Relaxed structures: P4/nmm LaOF(100) on Pm-3m BaSnO3(100)

3 cells of LaOF(100) on 4 of BaSnO3(100), with [001] along [011]; the film is strained by +0.6% and −4.2% in the plane and +2.1% along its normal. The learned potential PET-MAD placed the film on the substrate, for up to three pairs of terminations. DFT then relaxed up to 6 Å on each side of the interface, with the rest of the substrate held and the rest of the film rigid, and the same atoms of each slab alone.

The interface (20 Ba, 27 F, 27 La, 87 O and 20 Sn atoms), relaxed in r2SCAN+rVV10:
181
Lattice="4.1233 4.1233 0 -8.2465 8.2465 0 0 0 51.2" pbc="T T F"
O 2.059 2.06 6.806
O -2.065 6.183 6.806
O 2.059 6.183 6.806
O -2.065 10.307 6.806
Ba -4.122 4.122 6.93
Ba 0.001 4.122 6.93
Ba -8.245 8.245 6.93
Ba -4.122 8.245 6.93
Sn 2.06 2.059 8.845
Sn -2.063 6.183 8.845
Sn 2.061 6.183 8.845
Sn -2.063 10.306 8.845
O 0 2.06 8.867
O -2.061 4.122 8.867
O 2.062 4.122 8.867
O -4.123 6.183 8.867
O 0 6.183 8.867
O -6.184 8.245 8.867
O -2.061 8.245 8.867
O -4.123 10.306 8.867
O -2.063 2.062 10.916
O 2.061 2.062 10.916
Ba -0.003 4.12 10.945
Ba 4.121 4.12 10.945
O -6.186 6.185 10.916
O -2.063 6.185 10.916
Ba -4.126 8.244 10.945
Ba -0.002 8.244 10.945
Sn -2.062 2.062 12.979
O 0 2.062 12.979
Sn 2.062 2.062 12.979
O -2.062 4.123 12.979
O 2.062 4.123 12.979
Sn -6.185 6.185 12.979
O -4.123 6.185 12.979
Sn -2.062 6.185 12.979
O 0 6.185 12.979
O -6.185 8.246 12.979
O -2.062 8.246 12.979
O -4.123 10.308 12.979
Ba 0 0 15.041
O -2.062 2.062 15.041
O 2.062 2.062 15.041
Ba -4.123 4.123 15.041
Ba 0 4.123 15.041
O -6.185 6.185 15.041
O -2.062 6.185 15.041
Ba -4.123 8.246 15.041
Sn -2.062 2.062 17.103
O 0 2.062 17.103
Sn 2.062 2.062 17.103
O -2.062 4.123 17.103
O 2.062 4.123 17.103
Sn -6.185 6.185 17.103
O -4.123 6.185 17.103
Sn -2.062 6.185 17.103
O 0 6.185 17.103
O -6.185 8.246 17.103
O -2.062 8.246 17.103
O -4.123 10.308 17.103
Ba 0 0 19.164
O -2.062 2.062 19.164
O 2.062 2.062 19.164
Ba -4.123 4.123 19.164
Ba 0 4.123 19.164
O -6.185 6.185 19.164
O -2.062 6.185 19.164
Ba -4.123 8.246 19.164
Sn -2.063 2.069 21.177
O 0.009 2.078 21.25
O -2.076 4.138 21.222
O 2.084 4.123 21.182
Sn -2.061 6.192 21.24
O -0.01 6.177 21.159
O -2.038 8.244 21.225
Sn -6.172 10.306 21.239
O -4.118 10.284 21.183
Sn -2.066 10.302 21.234
O -4.125 6.202 21.294
O -6.195 8.241 21.275
Ba 0.041 4.151 23.21
O 1.933 6.187 23.173
O -1.97 6.229 23.348
Ba -0.042 8.249 23.317
O -2.158 10.221 23.31
O -6.07 10.386 23.317
Ba -4.114 12.322 23.298
Ba -4.12 8.25 23.377
O -0.017 2.022 25.007
Sn -1.985 2.134 25.125
O -4.13 6.087 25.219
O -6.167 8.249 25.199
O -1.739 4.105 25.27
Sn -6.163 6.231 25.35
Sn 1.962 2.034 25.39
O 1.928 4.236 25.395
Sn -2.106 6.109 25.42
O 0.129 6.3 25.496
O -2.065 8.25 25.548
O -4.146 10.438 25.559
O 1.54 2.38 27.389
La 0.472 4.719 27.386
O -1.824 5.774 27.44
F -5.995 6.448 27.499
La -1.639 8.038 28.019
La -4.438 10.835 28.007
O -3.804 8.68 28.164
F 2.887 4.943 28.258
F 0.666 7.123 28.371
O -0.004 4.221 29.604
La -4.864 7.618 29.84
La 0.45 1.93 29.905
La -2.303 4.683 29.912
F -7.396 7.695 29.944
O -5.477 9.931 29.948
F -4.791 5.093 29.961
O -2.56 7.007 29.955
F -1.861 2.36 30.499
F -0.605 0.728 32.028
O 1.28 2.846 31.963
F -3.503 3.626 32.029
La 0.892 5.126 31.97
O -1.386 5.518 31.966
F -6.19 6.297 32.049
La -1.837 7.888 32.028
O -4.15 8.334 31.97
La -4.596 10.645 32.028
La 0.479 1.96 34.065
F -2.076 2.161 34.068
O 0.028 4.265 34.065
La -2.27 4.709 34.065
F -4.825 4.91 34.068
O -2.721 7.014 34.065
La -5.019 7.458 34.065
F -7.574 7.659 34.068
O -5.47 9.763 34.065
F -0.682 0.813 36.14
O 1.337 2.831 36.137
F -3.431 3.562 36.14
La 0.885 5.136 36.138
O -1.412 5.579 36.137
F -6.18 6.311 36.14
La -1.864 7.885 36.138
O -4.16 8.328 36.137
La -4.613 10.633 36.138
La 0.479 1.96 38.21
F -2.076 2.161 38.212
O 0.028 4.265 38.21
La -2.27 4.709 38.21
F -4.825 4.91 38.212
O -2.721 7.014 38.21
La -5.019 7.458 38.21
F -7.574 7.659 38.212
O -5.47 9.763 38.21
F -0.679 0.808 40.286
O 1.334 2.82 40.29
F -3.428 3.557 40.286
La 0.891 5.127 40.255
O -1.415 5.569 40.29
F -6.177 6.306 40.286
La -1.857 7.875 40.255
O -4.164 8.318 40.29
La -4.606 10.624 40.255
F -2.057 2.178 42.341
F -4.806 4.927 42.341
F -7.554 7.676 42.341
O 0.068 4.304 42.364
O -2.681 7.053 42.364
O -5.43 9.802 42.364
La 0.501 1.988 42.45
La -2.248 4.737 42.45
La -4.997 7.486 42.45
La 0.926 5.165 44.304
La -1.823 7.913 44.304
La -4.572 10.662 44.304
F -0.684 0.804 44.355
O 1.439 2.927 44.417
F -3.433 3.553 44.355
O -1.31 5.675 44.417
F -6.182 6.302 44.355
O -4.059 8.424 44.417

The strained slab of P4/nmm LaOF(100) alone (27 F, 27 La and 27 O atoms), relaxed in r2SCAN+rVV10:
81
Lattice="4.1233 4.1233 0 -8.2465 8.2465 0 0 0 30.24" pbc="T T F"
O 1.466 2.966 6.845
O -1.283 5.715 6.845
O -4.032 8.464 6.845
F -0.67 0.832 6.907
F -3.419 3.581 6.907
F -6.168 6.329 6.907
La 0.944 5.195 6.984
La -1.805 7.943 6.984
La -4.554 10.692 6.984
La 0.512 2.013 8.818
La -2.237 4.762 8.818
La -4.986 7.511 8.818
F -2.04 2.21 8.927
O 0.076 4.327 8.902
F -4.789 4.959 8.927
O -2.672 7.075 8.902
F -7.538 7.708 8.927
O -5.421 9.824 8.902
F -0.67 0.831 10.974
O 1.347 2.848 10.965
F -3.419 3.58 10.974
La 0.911 5.161 11.003
O -1.402 5.597 10.965
F -6.168 6.329 10.974
La -1.838 7.91 11.003
O -4.151 8.346 10.965
La -4.587 10.659 11.003
La 0.493 1.989 13.047
F -2.063 2.189 13.05
O 0.041 4.294 13.048
La -2.256 4.737 13.047
F -4.811 4.938 13.05
O -2.707 7.043 13.048
La -5.005 7.486 13.047
F -7.56 7.687 13.05
O -5.456 9.791 13.048
F -0.668 0.841 15.122
O 1.351 2.859 15.12
F -3.417 3.59 15.122
La 0.899 5.164 15.12
O -1.398 5.608 15.12
F -6.166 6.339 15.122
La -1.85 7.913 15.12
O -4.147 8.357 15.12
La -4.599 10.662 15.12
La 0.493 1.989 17.192
F -2.063 2.189 17.195
O 0.041 4.294 17.192
La -2.256 4.737 17.192
F -4.811 4.938 17.195
O -2.707 7.043 17.192
La -5.005 7.486 17.192
F -7.56 7.687 17.195
O -5.456 9.791 17.192
La 0.905 5.155 19.238
La -1.844 7.904 19.238
La -4.592 10.653 19.238
F -0.665 0.837 19.268
O 1.348 2.849 19.273
F -3.414 3.586 19.268
O -1.401 5.597 19.273
F -6.163 6.335 19.268
O -4.15 8.346 19.273
F -2.043 2.207 21.323
O 0.082 4.333 21.346
F -4.792 4.955 21.323
O -2.667 7.082 21.346
F -7.54 7.704 21.323
O -5.416 9.83 21.346
La 0.514 2.017 21.432
La -2.234 4.766 21.432
La -4.983 7.514 21.432
F -0.67 0.832 23.337
F -3.419 3.581 23.337
La 0.939 5.193 23.286
F -6.168 6.33 23.337
La -1.809 7.942 23.286
La -4.558 10.691 23.286
O 1.453 2.955 23.399
O -1.296 5.704 23.399
O -4.045 8.453 23.399

The interface (20 Ba, 27 F, 27 La, 87 O and 20 Sn atoms), relaxed in r2SCAN+rVV10:
181
Lattice="4.1233 4.1233 0 -8.2465 8.2465 0 0 0 51.2" pbc="T T F"
O -0.001 2.059 6.775
Sn 2.06 2.06 6.794
O -2.059 4.122 6.775
O 2.064 4.122 6.775
O -4.124 6.182 6.775
Sn -2.063 6.184 6.794
O -0.001 6.182 6.775
Sn 2.06 6.184 6.794
O -6.182 8.245 6.775
O -2.059 8.245 6.775
O -4.124 10.306 6.775
Sn -2.063 10.307 6.794
O 2.062 2.061 8.82
Ba -0.002 4.12 8.766
O -2.062 6.184 8.82
O 2.062 6.184 8.82
Ba -4.125 8.243 8.766
Ba -0.002 8.243 8.766
O -2.062 10.307 8.82
Ba -4.125 12.366 8.766
O 0.001 2.061 10.876
O -2.059 4.122 10.877
O 2.064 4.122 10.877
O -4.122 6.184 10.876
Sn -2.061 6.183 10.882
O 0.001 6.184 10.876
Sn 2.062 6.183 10.882
O -6.183 8.245 10.877
O -2.059 8.245 10.877
Sn -6.184 10.306 10.882
O -4.123 10.308 10.876
Sn -2.061 10.306 10.882
Ba 0 0 12.936
O -2.062 2.062 12.936
O 2.062 2.062 12.936
Ba -4.123 4.123 12.936
Ba 0 4.123 12.936
O -6.185 6.185 12.936
O -2.062 6.185 12.936
Ba -4.123 8.246 12.936
Sn -2.062 2.062 14.998
O 0 2.062 14.998
Sn 2.062 2.062 14.998
O -2.062 4.123 14.998
O 2.062 4.123 14.998
Sn -6.185 6.185 14.998
O -4.123 6.185 14.998
Sn -2.062 6.185 14.998
O 0 6.185 14.998
O -6.185 8.246 14.998
O -2.062 8.246 14.998
O -4.123 10.308 14.998
Ba 0 0 17.059
O -2.062 2.062 17.059
O 2.062 2.062 17.059
Ba -4.123 4.123 17.059
Ba 0 4.123 17.059
O -6.185 6.185 17.059
O -2.062 6.185 17.059
Ba -4.123 8.246 17.059
Sn -2.062 2.062 19.121
O 0 2.062 19.121
Sn 2.062 2.062 19.121
O -2.062 4.123 19.121
O 2.062 4.123 19.121
Sn -6.185 6.185 19.121
O -4.123 6.185 19.121
Sn -2.062 6.185 19.121
O 0 6.185 19.121
O -6.185 8.246 19.121
O -2.062 8.246 19.121
O -4.123 10.308 19.121
Ba 4.121 4.12 21.144
O 2.035 2.039 21.156
O -2.081 2.121 21.182
Ba -4.112 4.137 21.155
Ba -0.008 4.12 21.166
O -6.126 6.167 21.18
O -2.071 6.171 21.209
Ba -4.127 8.239 21.165
O 2.033 4.12 23.118
O -4.128 10.281 23.111
O -0.026 2.039 23.187
Sn 2.059 2.059 23.201
O -6.21 8.221 23.18
O -2.005 8.272 23.239
O -2.036 4.143 23.349
O -4.105 6.204 23.341
Sn -2.01 6.239 23.29
O 0.025 6.243 23.251
Sn 2.057 6.15 23.268
Sn -2.097 10.304 23.266
Ba 0.011 0.015 25.097
Ba -3.959 4.276 25.118
Ba -0.024 4.006 25.233
Ba -4.244 8.223 25.223
O -6.166 10.322 25.186
O -2.239 10.322 25.346
O 2.075 6.009 25.352
O -1.948 6.316 25.368
La -1.236 7.069 27.692
F 0.495 0.545 27.758
O -0.33 4.923 27.769
O -3.386 7.958 27.768
O 2.685 2.751 27.994
La 1.988 4.931 28.025
La -3.385 10.281 28.03
F -2.869 3.232 28.061
F -5.099 5.436 28.111
La 1.623 1.686 29.802
O -1.73 6.575 29.834
F -0.953 1.792 29.934
F -6.521 7.351 29.937
O 1.094 3.971 29.968
La -1.273 4.263 29.952
La -4.048 7.023 29.953
O -4.338 9.394 29.964
F -3.695 4.6 30.332
F 0.326 0.385 32.036
O 2.347 2.404 32.005
O -0.428 5.16 32.012
La -0.845 7.46 32.022
O -3.146 7.877 32.013
F -2.374 3.076 32.069
La 1.92 4.713 32.065
F -5.229 5.928 32.067
La -3.592 10.224 32.064
La 1.489 1.542 34.102
F -1.067 1.742 34.104
O 1.037 3.847 34.102
La -1.26 4.291 34.102
F -3.816 4.491 34.104
O -1.711 6.596 34.102
La -4.009 7.039 34.102
F -6.564 7.24 34.104
O -4.46 9.345 34.102
F 0.328 0.394 36.177
O 2.347 2.412 36.174
F -2.421 3.143 36.177
La 1.895 4.717 36.174
O -0.402 5.161 36.174
F -5.17 5.892 36.177
La -0.854 7.466 36.174
O -3.151 7.91 36.174
La -3.603 10.215 36.174
La 1.489 1.542 38.246
F -1.067 1.742 38.249
O 1.037 3.847 38.247
La -1.26 4.291 38.246
F -3.816 4.491 38.249
O -1.711 6.596 38.247
La -4.009 7.039 38.246
F -6.564 7.24 38.249
O -4.46 9.345 38.247
F 0.331 0.39 40.322
O 2.344 2.402 40.327
F -2.418 3.139 40.322
La 1.901 4.708 40.292
O -0.405 5.15 40.327
F -5.167 5.888 40.322
La -0.848 7.457 40.292
O -3.154 7.899 40.327
La -3.597 10.206 40.292
F -1.047 1.76 42.378
O 1.078 3.886 42.401
F -3.796 4.508 42.378
O -1.671 6.635 42.401
F -6.545 7.257 42.378
O -4.42 9.383 42.401
La 1.51 1.57 42.487
La -1.239 4.319 42.487
La -3.987 7.068 42.487
La 1.935 4.746 44.341
La -0.813 7.495 44.341
La -3.562 10.244 44.341
F 0.325 0.385 44.392
F -2.424 3.134 44.392
F -5.172 5.883 44.392
O 2.449 2.508 44.454
O -0.3 5.257 44.454
O -3.049 8.006 44.454
